Relaxed surfaces of TaNb3C4 (Cmmm)

Miller indices refer to the conventional cell with roughly a = 6.4 Å, b = 9.0 Å, c = 3.2 Å. A slab's termination, or an adsorbate's site, needn't be the most stable one. Unless it was free, the lattice is the bulk crystal's, which may come from another functional.

A (201) slab with F added as an adsorbate (C16FNb12Ta4), relaxed in r2SCAN with the first 16 atoms held:
33
Lattice="6.3316 0 0 0.0007 6.3316 0 0 0 21.6437" pbc="T T F"
C 1.591 1.591 6.196
C 4.74 1.59 6.177
C 1.591 4.74 6.177
C 4.741 4.74 6.177
Ta 3.166 3.166 6.357
Nb 6.33 3.167 6.355
Nb 3.168 6.329 6.355
Nb 6.331 6.33 6.365
C 0.01 0.01 8.417
C 3.157 0.009 8.394
C 0.009 3.157 8.394
C 3.157 3.157 8.387
Ta 1.579 1.579 8.526
Nb 4.754 1.577 8.527
Nb 1.578 4.754 8.527
Nb 4.755 4.754 8.525
Nb 3.224 3.223 10.633
Nb 6.272 3.222 10.633
Nb 3.222 6.272 10.633
Ta 6.284 6.284 10.635
C 1.577 1.577 10.713
C 4.757 1.574 10.748
C 1.575 4.757 10.748
C 4.761 4.761 10.782
Nb 1.584 1.585 12.734
Nb 4.75 1.588 12.795
Nb 1.587 4.75 12.795
C 0.004 0.005 12.925
C 3.165 0.005 12.94
C 0.004 3.166 12.94
C 3.168 3.168 12.938
Ta 4.752 4.752 13.084
F 4.76 4.761 14.982

A (201) slab with F added as an adsorbate (C16FNb12Ta4), relaxed in r2SCAN with the first 16 atoms held:
33
Lattice="6.3316 0 0 0.0007 6.3316 0 0 0 21.6437" pbc="T T F"
C 1.591 1.591 6.196
C 4.74 1.59 6.177
C 1.591 4.74 6.177
C 4.741 4.74 6.177
Ta 3.166 3.166 6.357
Nb 6.33 3.167 6.355
Nb 3.168 6.329 6.355
Nb 6.331 6.33 6.365
C 0.01 0.01 8.417
C 3.157 0.009 8.394
C 0.009 3.157 8.394
C 3.157 3.157 8.387
Ta 1.579 1.579 8.526
Nb 4.754 1.577 8.527
Nb 1.578 4.754 8.527
Nb 4.755 4.754 8.525
Ta 0.046 0.046 10.636
Nb 3.113 0.06 10.635
Nb 0.06 3.113 10.635
Nb 3.111 3.111 10.635
C 4.757 4.756 10.737
C 1.572 1.572 10.758
C 4.76 1.576 10.752
C 1.576 4.759 10.752
Ta 4.747 4.747 12.746
Nb 4.749 1.583 12.8
Nb 1.584 4.748 12.8
C 3.182 3.181 12.94
C 6.316 3.183 12.942
C 3.184 6.315 12.943
C 6.315 6.314 12.927
Nb 1.587 1.586 13.075
F 1.576 1.577 14.979
